Relaxed crystal structures

Li2Ba2O3 (I4/mmm), relaxed in r2SCAN:
{"group": "I4/mmm", "cell": {"a": 3.808, "c": 16.64}, "sites": [["Ba", "4e", 0, 0, 0.1661], ["O", "2a", 0, 0, 0], ["Li", "4c", 0, 0.5, 0], ["O", "4e", 0, 0, 0.3385]]}

K2Ba(O2)2 (I4/mmm), relaxed in r2SCAN:
{"group": "I4/mmm", "cell": {"a": 5.967, "c": 9.791}, "sites": [["Ba", "2a", 0, 0, 0], ["K", "4c", 0, 0.5, 0], ["O", "4e", 0, 0, 0.2267], ["O", "4e", 0, 0, 0.3743]]}

Cs2Ba2OTe2 (I4/mmm), relaxed in r2SCAN:
{"group": "I4/mmm", "cell": {"a": 5.397, "c": 19.494}, "sites": [["O", "2a", 0, 0, 0], ["Ba", "4c", 0, 0.5, 0], ["Cs", "4e", 0, 0, 0.175], ["Te", "4e", 0, 0, 0.3785]]}

Cs2Ba2Te3 (I4/mmm), relaxed in r2SCAN:
{"group": "I4/mmm", "cell": {"a": 6.415, "c": 19.358}, "sites": [["Te", "2a", 0, 0, 0], ["Ba", "4c", 0, 0.5, 0], ["Cs", "4e", 0, 0, 0.1928], ["Te", "4e", 0, 0, 0.389]]}

Rb2Ba2OTe2 (I4/mmm), relaxed in r2SCAN:
{"group": "I4/mmm", "cell": {"a": 5.347, "c": 18.678}, "sites": [["O", "2a", 0, 0, 0], ["Ba", "4c", 0, 0.5, 0], ["Rb", "4e", 0, 0, 0.1734], ["Te", "4e", 0, 0, 0.3724]]}
